Relaxed structures from a DFT study of HNMe2 adsorbed on bare GaN(10-10)

They can include metastable forms and reference structures, such as a clean host or a free molecule. Learned potentials proposed many of the starting structures, and made any amorphous part.

A slab (C2Ga48H7N49), relaxed in r2SCAN+rVV10 with the first 48 atoms held:
106
Lattice="10.8451 0 0 -4.9375 9.0948 0 0 0 30" pbc="T T F"
N 8.517 0.959 5
N 0.464 2.475 5
N 3.256 3.991 5
N 6.048 5.507 5
N -2.005 7.022 5
N 0.787 8.538 5
Ga 1.319 0.9 5.248
Ga 4.111 2.416 5.248
Ga 6.903 3.932 5.249
Ga -1.15 5.448 5.248
Ga 1.642 6.963 5.248
Ga 4.434 8.479 5.248
Ga 6.825 0.746 5.797
Ga -1.228 2.262 5.797
Ga 1.564 3.777 5.797
Ga 4.356 5.293 5.797
Ga -3.697 6.809 5.797
Ga -0.904 8.325 5.797
N 3.105 0.939 5.881
N 5.897 2.455 5.882
N -2.155 3.97 5.882
N 0.637 5.486 5.881
N 3.429 7.002 5.881
N -4.624 8.518 5.881
N 7.118 0.207 7.729
N -0.935 1.723 7.729
N 1.857 3.238 7.729
N 4.649 4.754 7.729
N -3.404 6.27 7.729
N -0.612 7.786 7.729
Ga -0.011 0.02 7.779
Ga 2.781 1.536 7.779
Ga 5.574 3.052 7.779
Ga -2.48 4.567 7.779
Ga 0.313 6.083 7.779
Ga 3.105 7.599 7.779
N 1.699 0.199 8.649
Ga 8.215 1.515 8.622
N 4.491 1.715 8.649
Ga 0.163 3.03 8.622
N 7.283 3.232 8.65
Ga 2.955 4.546 8.622
N -0.769 4.747 8.649
Ga 5.747 6.062 8.622
N 2.023 6.262 8.649
Ga -2.306 7.577 8.622
N 4.815 7.778 8.649
Ga 0.486 9.093 8.622
Ga 1.401 0.755 10.511
N 8.51 0.958 10.48
Ga 4.19 2.269 10.509
N 0.466 2.47 10.479
Ga 6.98 3.784 10.512
N 3.258 3.987 10.478
Ga -1.075 5.31 10.506
N 6.051 5.503 10.479
Ga 1.718 6.824 10.502
N -2 7.027 10.48
Ga 4.51 8.342 10.506
N 0.789 8.535 10.474
Ga 9.598 2.293 11.339
Ga 1.55 3.803 11.343
Ga 4.342 5.32 11.343
Ga -3.712 6.843 11.339
Ga 6.793 0.773 11.367
N 3.091 0.968 11.405
N 5.88 2.483 11.405
N -2.167 3.998 11.404
N 0.628 5.508 11.398
N 3.415 7.022 11.398
Ga -0.909 8.366 11.367
N 6.204 8.543 11.404
N 7.123 0.187 13.229
N -0.918 1.704 13.24
N 1.873 3.217 13.246
N 4.658 4.729 13.246
N 7.447 6.246 13.239
N -0.598 7.771 13.23
Ga 2.827 1.505 13.343
Ga 5.574 2.997 13.343
Ga 8.376 4.539 13.336
Ga 0.314 6.062 13.3
Ga 3.122 7.587 13.301
Ga -4.931 9.09 13.335
Ga 8.129 1.663 13.841
Ga -2.384 7.731 13.841
Ga 0.082 3.184 13.864
Ga 2.873 4.696 13.867
Ga 5.661 6.213 13.864
Ga 5.375 0.086 14.082
N 1.699 0.206 14.137
N 7.277 3.235 14.137
N -0.771 4.761 14.143
N 2.014 6.279 14.15
N 4.804 7.787 14.143
N 4.494 1.71 14.171
H 1.383 7.433 15.552
N 0.913 8.306 15.874
H 7.766 0.024 16.127
H -0.82 7.154 16.134
C 6.804 0.027 16.644
C -0.292 7.961 16.646
H 6.432 1.049 16.733
H -0.941 8.834 16.732
H -0.024 7.605 17.645
H 2.021 8.701 17.641
